Relaxed structures from a DFT study of an adlayer of dmap on Si-terminated NiSi2(111)

They can include metastable forms and reference structures, such as a clean host or a free molecule. Learned potentials proposed many of the starting structures, and made any amorphous part.

A slab (C40H96N8Ni48O8Si96), relaxed in rev-vdW-DF2 with the first 72 atoms held:
296
Lattice="13.3188 0 0 -6.6594 11.5344 0 0 0 32.5" pbc="T T F"
Si 2.22 0 6
Si 8.879 0 6
Si -1.11 1.922 6
Si 5.549 1.922 6
Si 2.22 3.845 6
Si 8.879 3.845 6
Si -1.11 5.767 6
Si 5.55 5.767 6
Si -4.44 7.69 6
Si 2.22 7.69 6
Si -1.11 9.612 6
Si 5.55 9.612 6
Ni 4.44 0 6.785
Ni 11.099 0 6.785
Ni 1.11 1.922 6.785
Ni 7.769 1.922 6.785
Ni -2.22 3.845 6.785
Ni 4.44 3.845 6.785
Ni 1.11 5.767 6.785
Ni 7.769 5.767 6.785
Ni -2.22 7.69 6.785
Ni 4.44 7.69 6.785
Ni -5.549 9.612 6.785
Ni 1.11 9.612 6.785
Si 0 0 7.57
Si 6.659 0 7.57
Si 3.33 1.922 7.57
Si 9.989 1.922 7.57
Si 0 3.845 7.57
Si 6.659 3.845 7.57
Si -3.33 5.767 7.57
Si 3.33 5.767 7.57
Si 0 7.69 7.57
Si 6.659 7.69 7.57
Si -3.33 9.612 7.57
Si 3.33 9.612 7.57
Si 4.44 0 9.139
Si 11.099 0 9.139
Si 1.11 1.922 9.139
Si 7.769 1.922 9.139
Si -2.22 3.845 9.139
Si 4.44 3.845 9.139
Si 1.11 5.767 9.139
Si 7.769 5.767 9.139
Si -2.22 7.69 9.139
Si 4.44 7.69 9.139
Si -5.549 9.612 9.139
Si 1.11 9.612 9.139
Ni 0 0 9.924
Ni 6.659 0 9.924
Ni 3.33 1.922 9.924
Ni 9.989 1.922 9.924
Ni 0 3.845 9.924
Ni 6.659 3.845 9.924
Ni -3.33 5.767 9.924
Ni 3.33 5.767 9.924
Ni 0 7.69 9.924
Ni 6.659 7.69 9.924
Ni -3.33 9.612 9.924
Ni 3.33 9.612 9.924
Si 2.22 0 10.709
Si 8.879 0 10.709
Si -1.11 1.922 10.709
Si 5.549 1.922 10.709
Si 2.22 3.845 10.709
Si 8.879 3.845 10.709
Si -1.11 5.767 10.709
Si 5.55 5.767 10.709
Si -4.44 7.69 10.709
Si 2.22 7.69 10.709
Si -1.11 9.612 10.709
Si 5.55 9.612 10.709
Si 6.665 0.01 12.285
Si 13.306 0.017 12.294
Si 3.318 1.94 12.302
Si 9.992 1.964 12.289
Si -0.008 3.874 12.295
Si 6.685 3.881 12.295
Si -3.315 5.777 12.286
Si 3.345 5.781 12.292
Si 0.017 7.668 12.311
Si 6.672 7.702 12.279
Si -3.333 9.594 12.291
Si 3.336 9.605 12.275
Ni 8.894 0.008 13.008
Ni 5.557 1.954 13.02
Ni 2.212 3.877 13.042
Ni 5.576 5.797 13.032
Ni -1.112 9.596 13.025
Ni -4.46 11.522 13.048
Ni -1.126 1.953 13.052
Ni 8.898 3.886 13.078
Ni -1.117 5.765 13.073
Ni 2.256 7.671 13.087
Ni 8.878 7.67 13.058
Ni 5.538 9.611 13.05
Si 4.442 0.008 13.779
Si 11.108 0.012 13.838
Si 7.794 1.947 13.8
Si 1.094 1.963 13.831
Si 4.431 3.893 13.818
Si 1.125 9.6 13.785
Si -2.234 7.657 13.91
Si 7.763 9.575 13.855
Si -2.227 3.876 14.008
Si 1.076 5.78 13.963
Si 7.773 5.764 13.996
Si 4.462 7.677 13.963
Si 2.253 0.042 15.438
Si 8.917 0.046 15.377
Si 5.547 1.984 15.408
Si 5.566 5.804 15.432
Si -1.07 9.573 15.398
Si 5.577 9.563 15.434
Si -1.134 2.014 15.481
Si 2.183 3.93 15.52
Si 8.859 7.63 15.492
Si 8.916 3.899 15.591
Si -1.136 5.75 15.627
Si 2.281 7.634 15.55
Ni 4.476 0.048 16.043
Ni 1.177 9.601 16.048
Ni 11.096 0.028 16.123
Ni 7.803 1.944 16.053
Ni 1.124 1.979 16.106
Ni 4.412 3.935 16.07
Ni -5.51 9.64 16.118
Ni -2.231 7.689 16.195
Ni 1.066 5.803 16.277
Ni 11.093 3.834 16.362
Ni 7.731 5.783 16.373
Ni 4.55 7.652 16.353
Si -0.005 0.092 16.646
Si 0.05 11.497 16.648
Si 3.379 9.628 16.783
Si -3.265 9.66 16.783
Si 3.333 2.052 16.918
Si 6.57 3.785 16.871
Si -0.037 7.833 17.115
Si 9.971 1.82 17.215
Si 3.282 5.795 17.173
Si 0.045 3.798 17.277
Si -3.319 5.789 17.301
Si 6.492 7.19 17.894
O 7.508 8.636 17.953
H 6.177 1.188 18.442
H -4.972 11.346 18.449
O 3.207 2.292 18.604
H 5.893 10.728 18.647
H 4.084 0.25 18.689
H 7.828 1.73 18.718
H -0.44 1.191 18.78
N 6.453 3.26 18.804
H 8.481 3.797 18.846
O -0.187 8.278 18.768
N -3.443 9.926 18.779
O 9.802 1.658 18.924
O 3.295 5.99 18.851
H 2.274 7.955 18.868
H -1.42 10.46 18.92
C 6.802 1.856 19.038
O 0.131 3.729 18.961
O -3.404 5.906 19.004
H 0.547 10.172 18.984
H 4.713 4.46 19.051
H 0.704 6.119 19.088
C 7.497 9.429 19.146
H 2.695 9.634 19.123
C -4.761 10.504 19.128
H -3.928 7.889 19.165
H -2.213 8.312 19.213
C -2.396 10.852 19.215
H 4.14 10.892 19.245
H 7.355 5.114 19.29
H 5.391 9.165 19.311
C 7.56 4.05 19.377
C 6.136 9.965 19.395
H 8.539 0.152 19.547
H 4.849 1.495 19.483
H 10.589 3.435 19.483
C 5.168 3.573 19.505
H -1.418 5.504 19.48
C -3.219 8.654 19.47
C 2.096 8.812 19.52
C 0.626 9.204 19.524
C 4.232 2.375 19.593
O 6.264 6.875 19.591
H 1.522 2.406 19.691
C -0.435 1.571 19.811
H 2.474 4.353 19.809
C 0.502 2.717 19.938
C 9.395 0.722 19.956
C 2.543 5.439 19.963
C -2.405 5.481 19.973
H 7.777 8.768 19.963
H 6.679 1.616 20.105
H 11.875 1.898 20.061
C 1.163 6.042 20.074
H -4.696 10.919 20.154
C 3.841 11.29 20.214
H -2.454 10.978 20.311
H 7.656 3.777 20.431
C 10.569 4.075 20.363
H 6.079 10.41 20.389
H -0.129 0.769 20.491
H 5.464 3.823 20.533
H 2.482 8.542 20.51
H -3.307 8.847 20.549
H 1.186 7.018 20.556
H 11.341 0.25 20.681
H 0.52 5.411 20.679
H 9.565 4.053 20.794
H -2.004 7.383 20.938
H -1.037 9.073 20.88
C -0.007 9.438 20.935
H 3.539 10.461 20.857
H 2.998 1.327 20.985
C 3.653 2.204 20.985
H 8.28 2.256 20.967
H 4.413 5.488 21.014
C 6.731 7.074 20.962
H 7.713 7.571 20.953
H -2.08 3.649 21.114
H -0.081 10.538 21.105
C 3.377 5.776 21.209
C -2.245 6.362 21.233
H 5.229 8.695 21.236
C 8.831 1.361 21.252
H 3.366 6.878 21.286
H 3.092 3.067 21.353
C 0.429 3.282 21.387
H -0.372 4.026 21.395
H 7.958 5.364 21.507
H 8.06 0.634 21.599
H 6.186 5.065 21.644
H 4.478 2.003 21.69
H 1.357 3.807 21.669
H -1.316 5.97 21.706
C 6.989 5.797 21.756
C 5.747 7.918 21.821
H -5.544 9.643 21.931
H 1.445 0.773 22.04
H 2.361 9.977 21.986
N 0.617 8.811 22.11
N -3.345 6.385 22.208
H 4.975 7.241 22.19
H -3.434 8.51 22.294
N 9.625 1.794 22.418
H 11.424 0.679 22.537
N 0.07 2.321 22.454
N 2.927 5.16 22.469
H 1.174 6.323 22.617
H 6.37 10.552 22.571
C 1.621 9.658 22.721
H 4.683 4.031 22.791
H 10.152 4.344 22.752
H 7.031 6.092 22.816
H -1.06 7.74 22.782
C 7.082 9.723 22.779
C 1.155 1.444 22.86
H 8.064 3.124 22.939
C -3.572 7.631 22.934
N 6.409 8.461 23.013
C 10.484 0.814 23.083
C -0.362 8.497 23.136
H 2.06 1.999 23.195
C 10.048 5.332 23.207
C 2.019 6 23.232
H 1.168 10.572 23.171
C 3.992 4.684 23.337
H 8.712 7.643 23.311
H 3.343 11.368 23.253
C 8.655 2.308 23.384
H -1.248 3.672 23.378
H 2.143 9.111 23.521
H -0.942 9.395 23.46
C -0.382 3.052 23.63
H 2.526 6.914 23.617
H 0.814 0.822 23.7
H 7.94 1.522 23.727
H -5.646 9.999 23.667
H 9.127 5.338 23.812
H 4.589 5.501 23.8
H -2.896 7.75 23.81
H -2.416 5.497 23.906
H 4.672 9.318 23.945
H 0.152 8.101 24.025
H 10.75 1.215 24.071
H 0.408 3.711 24.057
H 1.636 5.44 24.099
C 5.495 8.591 24.138
H 3.549 4.094 24.158
H 9.176 2.704 24.268
H -0.678 2.342 24.416
H 5.042 7.617 24.373
H 6.048 8.938 25.024

A slab (C40H96N8Ni48O8Si96), relaxed in rev-vdW-DF2 with the first 72 atoms held:
296
Lattice="13.3188 0 0 -6.6594 11.5344 0 0 0 32.5" pbc="T T F"
Si 2.22 0 6
Si 8.879 0 6
Si -1.11 1.922 6
Si 5.549 1.922 6
Si 2.22 3.845 6
Si 8.879 3.845 6
Si -1.11 5.767 6
Si 5.55 5.767 6
Si -4.44 7.69 6
Si 2.22 7.69 6
Si -1.11 9.612 6
Si 5.55 9.612 6
Ni 4.44 0 6.785
Ni 11.099 0 6.785
Ni 1.11 1.922 6.785
Ni 7.769 1.922 6.785
Ni -2.22 3.845 6.785
Ni 4.44 3.845 6.785
Ni 1.11 5.767 6.785
Ni 7.769 5.767 6.785
Ni -2.22 7.69 6.785
Ni 4.44 7.69 6.785
Ni -5.549 9.612 6.785
Ni 1.11 9.612 6.785
Si 0 0 7.57
Si 6.659 0 7.57
Si 3.33 1.922 7.57
Si 9.989 1.922 7.57
Si 0 3.845 7.57
Si 6.659 3.845 7.57
Si -3.33 5.767 7.57
Si 3.33 5.767 7.57
Si 0 7.69 7.57
Si 6.659 7.69 7.57
Si -3.33 9.612 7.57
Si 3.33 9.612 7.57
Si 4.44 0 9.139
Si 11.099 0 9.139
Si 1.11 1.922 9.139
Si 7.769 1.922 9.139
Si -2.22 3.845 9.139
Si 4.44 3.845 9.139
Si 1.11 5.767 9.139
Si 7.769 5.767 9.139
Si -2.22 7.69 9.139
Si 4.44 7.69 9.139
Si -5.549 9.612 9.139
Si 1.11 9.612 9.139
Ni 0 0 9.924
Ni 6.659 0 9.924
Ni 3.33 1.922 9.924
Ni 9.989 1.922 9.924
Ni 0 3.845 9.924
Ni 6.659 3.845 9.924
Ni -3.33 5.767 9.924
Ni 3.33 5.767 9.924
Ni 0 7.69 9.924
Ni 6.659 7.69 9.924
Ni -3.33 9.612 9.924
Ni 3.33 9.612 9.924
Si 2.22 0 10.709
Si 8.879 0 10.709
Si -1.11 1.922 10.709
Si 5.549 1.922 10.709
Si 2.22 3.845 10.709
Si 8.879 3.845 10.709
Si -1.11 5.767 10.709
Si 5.55 5.767 10.709
Si -4.44 7.69 10.709
Si 2.22 7.69 10.709
Si -1.11 9.612 10.709
Si 5.55 9.612 10.709
Si -0.004 0.02 12.298
Si 6.662 0.017 12.293
Si 3.326 1.921 12.296
Si 9.985 1.947 12.303
Si -0.017 3.877 12.294
Si 6.686 3.871 12.299
Si -3.335 5.774 12.288
Si 3.358 5.78 12.284
Si 0.014 7.695 12.3
Si 6.675 7.719 12.278
Si -3.33 9.599 12.288
Si 3.341 9.627 12.274
Ni 8.882 0.005 13.034
Ni 5.551 1.951 13.015
Ni 2.218 3.86 13.011
Ni 5.587 5.806 13.023
Ni -1.115 9.615 13.042
Ni -1.12 1.955 13.052
Ni 8.888 3.86 13.091
Ni -1.133 5.792 13.069
Ni 2.272 7.689 13.053
Ni 8.873 7.68 13.058
Ni 5.543 9.63 13.054
Ni -4.441 11.509 13.065
Si 1.109 1.946 13.812
Si 4.449 3.889 13.789
Si 1.098 5.781 13.82
Si 1.119 9.603 13.806
Si 4.455 0.024 13.86
Si 11.092 0.021 13.86
Si 7.768 1.924 13.852
Si -2.257 7.694 13.918
Si 4.483 7.7 13.934
Si 7.761 9.583 13.878
Si -2.231 3.87 13.968
Si 7.791 5.766 13.981
Si 5.526 1.986 15.447
Si 2.206 3.902 15.431
Si 5.601 5.836 15.414
Si -1.075 9.635 15.42
Si 5.555 9.616 15.447
Si 2.267 0.033 15.47
Si 8.857 0.006 15.473
Si -1.127 2.011 15.484
Si -1.172 5.798 15.519
Si 2.322 7.645 15.457
Si 8.848 7.654 15.492
Si 8.9 3.849 15.602
Ni 4.418 3.985 16.029
Ni 4.502 0.076 16.142
Ni 11.059 0.057 16.143
Ni 7.743 1.89 16.104
Ni 1.152 1.956 16.081
Ni 1.074 5.791 16.083
Ni 1.174 9.536 16.076
Ni -5.545 9.64 16.142
Ni -2.264 7.76 16.233
Ni -2.211 3.878 16.298
Ni 7.779 5.771 16.347
Ni 4.576 7.674 16.302
Si -0.025 0.112 16.711
Si 6.57 3.839 16.831
Si -0.024 7.694 16.817
Si 3.359 9.599 16.851
Si -3.317 9.751 16.858
Si 3.335 2.171 16.994
Si 3.253 5.839 17.043
Si 9.933 1.909 17.137
Si 0.119 3.873 17.054
Si 0.045 11.276 17.083
Si -3.247 5.803 17.315
Si 6.488 7.073 17.902
O 7.478 8.511 17.983
H 5.989 1.505 18.436
H 5.663 10.233 18.514
H 7.722 1.833 18.619
O 3.192 2.676 18.642
H 8.554 3.875 18.646
H -5.433 11.255 18.616
O 0.587 3.889 18.68
O 3.267 6.211 18.677
H 12.242 1.502 18.763
O 9.714 1.918 18.837
N 6.502 3.494 18.754
N -3.675 10.14 18.845
O 0.101 11.011 18.788
H 4.305 11.344 18.835
H 3.194 0.661 18.862
C 6.733 2.071 18.987
H -1.636 3.151 19.042
H 4.761 4.732 18.956
O -3.257 5.971 19.023
H -1.915 11.3 18.98
H 0.468 5.892 19.11
H 1.086 7.554 19.119
H -3.751 8.068 19.236
H -2.148 8.771 19.236
C 7.361 9.232 19.209
C -5.064 10.423 19.239
C 7.713 4.157 19.282
H 7.608 5.233 19.3
C -2.958 11.335 19.294
H 8.572 0.299 19.37
H 1.117 2.062 19.447
H 2.075 9.392 19.397
C 5.96 9.694 19.421
C -1.038 2.342 19.468
C 5.226 3.875 19.452
C -3.183 8.951 19.536
H -0.456 9.15 19.486
H 4.747 1.773 19.581
C 4.226 2.725 19.624
C 0.36 2.844 19.64
O 6.246 6.766 19.644
H 5.254 8.873 19.587
H -1.414 5.317 19.746
C 1.064 6.609 19.673
C 9.425 0.847 19.786
C 2.47 6.095 19.863
C 0.078 10.039 19.862
C 3.933 11.456 19.855
H 7.707 8.567 20
H 6.665 1.859 20.065
H 2.427 5.025 20.117
C -2.412 5.565 20.144
H 10.084 3.57 20.17
H 3.665 10.465 20.221
H 7.907 3.757 20.277
C 1.458 9.611 20.28
H 5.92 10.387 20.265
H -5.043 10.78 20.284
H 11.821 2.07 20.421
H 5.524 4.199 20.449
H -3.047 11.4 20.39
H 11.379 0.323 20.489
H 3.448 7.877 20.537
H -3.244 9.119 20.62
H 0.598 6.784 20.651
H 7.996 6.863 20.798
H -1.577 7.471 20.809
H 5.86 0.192 20.867
H 0.134 0.723 20.886
C 10.305 4.384 20.86
C 3.25 6.875 20.943
H 1.382 8.711 20.894
H 1.919 10.373 20.904
C 6.903 6.793 20.957
H 8.535 2.341 21.074
C 3.702 2.765 21.056
C 0.542 3.399 21.054
H 1.556 3.801 21.144
H 4.232 6.386 21.055
H -3.319 7.219 21.115
C -0.679 10.659 21.09
C 8.974 1.347 21.186
H 2.867 2.072 21.19
H -0.147 4.249 21.171
C -2.332 6.747 21.163
H -1.692 10.229 21.172
H 3.402 3.769 21.372
H 9.384 4.707 21.367
H 6.422 8.942 21.411
H 8.155 0.676 21.518
H 7.084 4.633 21.515
H 10.996 3.995 21.621
H 4.52 2.45 21.727
H 1.575 0.734 21.949
C 0.498 1.024 21.873
C 6.649 5.568 21.858
C 6.461 7.968 21.9
H 5.576 5.419 22.039
N 0.245 2.424 22.125
H -4.554 9.223 22.069
N 2.545 7.022 22.225
H 5.438 7.754 22.226
H 4.091 11.009 22.229
N 9.972 1.457 22.268
H -0.039 6.198 22.382
H 0.144 8.466 22.436
H 3.034 9.062 22.398
N -0.052 10.571 22.414
H 2.165 4.974 22.508
H -0.042 0.427 22.628
N -2.104 6.524 22.58
H 7.119 5.795 22.825
C 10.284 0.185 22.919
H 6.285 1.075 22.855
H 9.134 3.295 22.89
C 2.594 5.825 23.043
C -0.878 5.936 23.039
C 2.982 8.162 23.019
C -5.061 9.175 23.042
C -0.303 9.273 23.03
H -0.944 4.831 23.112
H 9.175 6.663 23.084
N 7.344 8.048 23.074
H -1.391 9.059 23.129
H -5.571 10.148 23.215
C 6.062 0.081 23.272
C 9.463 2.34 23.314
C 0.797 2.775 23.421
H 3.632 5.556 23.352
H 2.716 11.242 23.352
H -1.704 11.531 23.398
H 1.902 2.625 23.48
C -3.209 6.228 23.461
H 3.968 8.007 23.503
H 9.952 5.141 23.627
H 10.995 0.374 23.738
H 0.583 3.818 23.676
H 2.255 8.345 23.825
H -4.285 9.054 23.815
H 8.601 1.893 23.862
H 10.26 2.543 24.046
H 2.004 5.978 23.96
H 0.148 9.246 24.033
H -0.641 6.311 24.054
H 0.338 2.135 24.194
H 6.521 0.018 24.27
H 6.026 7.081 24.402
C 6.661 7.978 24.354
H -3.008 6.67 24.457
H 6.019 8.867 24.555
H 7.406 7.913 25.162

A slab (C40H96N8Ni48O8Si96), relaxed in rev-vdW-DF2 with the first 72 atoms held:
296
Lattice="13.3188 0 0 -6.6594 11.5344 0 0 0 32.5" pbc="T T F"
Si 2.22 0 6
Si 8.879 0 6
Si -1.11 1.922 6
Si 5.549 1.922 6
Si 2.22 3.845 6
Si 8.879 3.845 6
Si -1.11 5.767 6
Si 5.55 5.767 6
Si -4.44 7.69 6
Si 2.22 7.69 6
Si -1.11 9.612 6
Si 5.55 9.612 6
Ni 4.44 0 6.785
Ni 11.099 0 6.785
Ni 1.11 1.922 6.785
Ni 7.769 1.922 6.785
Ni -2.22 3.845 6.785
Ni 4.44 3.845 6.785
Ni 1.11 5.767 6.785
Ni 7.769 5.767 6.785
Ni -2.22 7.69 6.785
Ni 4.44 7.69 6.785
Ni -5.549 9.612 6.785
Ni 1.11 9.612 6.785
Si 0 0 7.57
Si 6.659 0 7.57
Si 3.33 1.922 7.57
Si 9.989 1.922 7.57
Si 0 3.845 7.57
Si 6.659 3.845 7.57
Si -3.33 5.767 7.57
Si 3.33 5.767 7.57
Si 0 7.69 7.57
Si 6.659 7.69 7.57
Si -3.33 9.612 7.57
Si 3.33 9.612 7.57
Si 4.44 0 9.139
Si 11.099 0 9.139
Si 1.11 1.922 9.139
Si 7.769 1.922 9.139
Si -2.22 3.845 9.139
Si 4.44 3.845 9.139
Si 1.11 5.767 9.139
Si 7.769 5.767 9.139
Si -2.22 7.69 9.139
Si 4.44 7.69 9.139
Si -5.549 9.612 9.139
Si 1.11 9.612 9.139
Ni 0 0 9.924
Ni 6.659 0 9.924
Ni 3.33 1.922 9.924
Ni 9.989 1.922 9.924
Ni 0 3.845 9.924
Ni 6.659 3.845 9.924
Ni -3.33 5.767 9.924
Ni 3.33 5.767 9.924
Ni 0 7.69 9.924
Ni 6.659 7.69 9.924
Ni -3.33 9.612 9.924
Ni 3.33 9.612 9.924
Si 2.22 0 10.709
Si 8.879 0 10.709
Si -1.11 1.922 10.709
Si 5.549 1.922 10.709
Si 2.22 3.845 10.709
Si 8.879 3.845 10.709
Si -1.11 5.767 10.709
Si 5.55 5.767 10.709
Si -4.44 7.69 10.709
Si 2.22 7.69 10.709
Si -1.11 9.612 10.709
Si 5.55 9.612 10.709
Si 6.667 0.009 12.283
Si 13.305 0.018 12.294
Si 3.321 1.938 12.303
Si 9.992 1.96 12.287
Si -0.01 3.877 12.296
Si 6.69 3.881 12.297
Si -3.314 5.775 12.287
Si 3.344 5.783 12.291
Si 0.015 7.67 12.313
Si 6.673 7.709 12.276
Si -3.331 9.596 12.288
Si 3.334 9.602 12.276
Ni 8.894 0.002 13.008
Ni 5.563 1.952 13.024
Ni 2.212 3.876 13.042
Ni 5.581 5.806 13.02
Ni -1.112 9.603 13.026
Ni -4.458 11.519 13.047
Ni -1.129 1.954 13.051
Ni 8.903 3.881 13.081
Ni -1.119 5.769 13.083
Ni 2.251 7.668 13.092
Ni 8.88 7.673 13.052
Ni 5.536 9.615 13.052
Si 4.442 0.009 13.789
Si 11.106 0.016 13.848
Si 7.803 1.941 13.808
Si 1.091 1.96 13.818
Si 4.439 3.898 13.794
Si 1.122 9.6 13.79
Si -2.235 7.666 13.911
Si 7.76 9.575 13.854
Si -2.222 3.875 14.023
Si 1.074 5.779 13.973
Si 7.781 5.764 13.978
Si 4.457 7.68 13.962
Si 2.251 0.03 15.434
Si 8.916 0.033 15.378
Si 5.559 1.983 15.41
Si 5.578 5.822 15.416
Si -1.077 9.586 15.403
Si 5.567 9.564 15.436
Si -1.137 2.015 15.483
Si 2.19 3.931 15.507
Si 8.856 7.643 15.476
Si 8.936 3.885 15.595
Si -1.142 5.756 15.642
Si 2.27 7.623 15.561
Ni 4.434 3.954 16.035
Ni 11.089 0.034 16.139
Ni 4.47 0.06 16.06
Ni 7.826 1.927 16.065
Ni 1.126 1.971 16.087
Ni -5.524 9.635 16.118
Ni 1.166 9.592 16.052
Ni -2.242 7.712 16.195
Ni 1.059 5.782 16.297
Ni 7.748 5.785 16.337
Ni 4.541 7.649 16.348
Ni -2.211 3.827 16.394
Si -0.006 0.096 16.639
Si 0.045 11.501 16.667
Si 6.602 3.785 16.827
Si 3.368 9.631 16.784
Si -3.288 9.676 16.815
Si 3.328 2.086 16.875
Si -0.056 7.812 17.116
Si 3.282 5.789 17.183
Si 9.984 1.793 17.314
Si 0.085 3.761 17.317
Si -3.311 5.817 17.265
Si 6.503 7.158 17.859
O 7.494 8.611 17.955
H 6.343 1.186 18.507
O 3.221 2.499 18.533
H -5.129 11.35 18.457
H 5.71 10.626 18.566
N 6.554 3.307 18.748
H 8.588 3.823 18.719
H 3.69 0.431 18.767
H 12.575 1.154 18.752
H 7.949 1.804 18.811
H 2.252 7.888 18.817
O -0.201 8.241 18.775
N -3.548 10.009 18.812
H 0.617 10.111 18.808
H -1.606 10.825 18.847
O 3.298 5.992 18.862
O 9.857 1.613 19.043
O 0.285 3.59 18.989
H 4.839 4.549 18.987
O -3.407 5.966 18.959
C 6.91 1.921 19.081
C 7.392 9.417 19.136
H 2.737 9.548 19.097
C -4.902 10.52 19.145
H 4.895 1.584 19.181
H 7.494 5.162 19.175
H 0.712 6.031 19.166
H -3.88 7.968 19.25
C -2.61 11.049 19.224
C 7.687 4.1 19.273
H -2.197 8.501 19.337
H 5.292 9.059 19.289
C 5.997 9.899 19.336
C 4.311 2.455 19.45
C 5.269 3.644 19.426
H 11.018 3.637 19.354
C 0.645 9.196 19.446
H 1.482 2 19.521
C 2.097 8.744 19.476
H -1.409 5.922 19.55
O 6.295 6.804 19.566
C -3.232 8.788 19.557
H 4.06 10.79 19.58
H 8.469 0.223 19.69
C -0.57 1.479 19.787
H 2.559 4.337 19.84
C 0.548 2.462 19.865
C 2.599 5.423 19.998
C -2.395 5.669 19.973
H 7.658 8.783 19.977
C 9.346 0.751 20.103
C 1.182 5.947 20.148
H 6.745 1.764 20.157
H 11.816 1.903 20.161
H -4.874 10.945 20.169
H 7.815 3.838 20.323
C 10.829 4.203 20.269
H 5.921 10.373 20.314
H -2.624 11.134 20.323
H -0.291 0.614 20.392
H 5.542 3.862 20.466
H 2.478 8.457 20.46
H -1.012 9.927 20.529
C 3.677 11.233 20.494
H 9.827 3.968 20.633
H 1.131 6.917 20.65
H -3.344 9.01 20.63
H 0.584 5.239 20.724
H 7.873 7.447 20.777
C 0.028 9.698 20.761
H 3.034 1.453 20.898
C 3.828 2.208 20.867
C 6.882 6.986 20.891
H 8.565 2.53 21.05
H -1.787 3.885 21.042
H 4.502 5.529 20.981
H 0.512 10.681 20.975
H 11.155 0.111 21.085
H -3.657 6.966 21.128
H 3.183 10.448 21.08
C 3.463 5.762 21.228
C -2.652 6.547 21.24
H 5.545 8.718 21.234
C 0.729 2.901 21.349
H 3.448 3.124 21.33
H -1.921 7.376 21.256
C 8.852 1.528 21.364
H 3.42 6.86 21.368
H 4.676 1.847 21.477
H 1.608 3.539 21.474
H 6.384 4.948 21.527
H 8.133 5.289 21.517
H -0.144 3.505 21.641
H 7.916 1.028 21.713
C 7.141 5.712 21.702
C 6.002 7.889 21.793
N -0.017 8.909 22.001
H -4.855 9.059 22.023
H 12.072 1.406 22.232
H 5.176 7.272 22.161
H 2.062 8.533 22.244
N 0.85 1.758 22.293
H -0.684 5.184 22.279
H 7.228 10.334 22.264
H -2.056 9.365 22.352
N 9.754 1.701 22.507
N 3.091 5.052 22.465
N -2.661 5.852 22.535
H 9.533 3.811 22.648
H 1.299 6.142 22.664
C 7.683 9.42 22.706
H 4.935 4.054 22.76
H 7.094 5.987 22.764
C 1.219 8.988 22.774
C -1.077 9.467 22.841
C -0.422 1.466 22.945
H 2.816 2.196 22.986
N 6.72 8.363 22.983
H 1.476 10.04 23.012
H 3.384 11.182 22.972
C -1.329 5.601 23.057
H -0.91 10.549 23.061
H 8.897 6.837 23.192
C 9.392 2.906 23.252
C 4.219 4.682 23.307
C 2.118 5.763 23.279
C 9.737 0.586 23.444
C 1.817 1.978 23.366
H -0.844 6.532 23.426
H 12.967 0.518 23.503
H 8.339 2.864 23.623
C -3.426 6.561 23.553
H -5.137 9.712 23.644
H -0.695 2.266 23.674
H 4.769 5.559 23.715
H 1.091 8.447 23.723
H 5.135 9.642 23.671
H 2.582 6.626 23.81
H -1.116 8.93 23.8
H 8.725 0.442 23.889
H -1.375 4.881 23.891
H -2.92 7.488 23.904
H 1.871 1.065 23.981
H 1.513 2.811 24.042
H 1.7 5.086 24.042
C 5.774 8.791 24.004
H 10.048 2.995 24.132
H 3.847 4.1 24.165
H 10.436 0.795 24.268
H 5.112 7.956 24.277
H 9.768 5.907 24.433
H 6.319 9.111 24.906
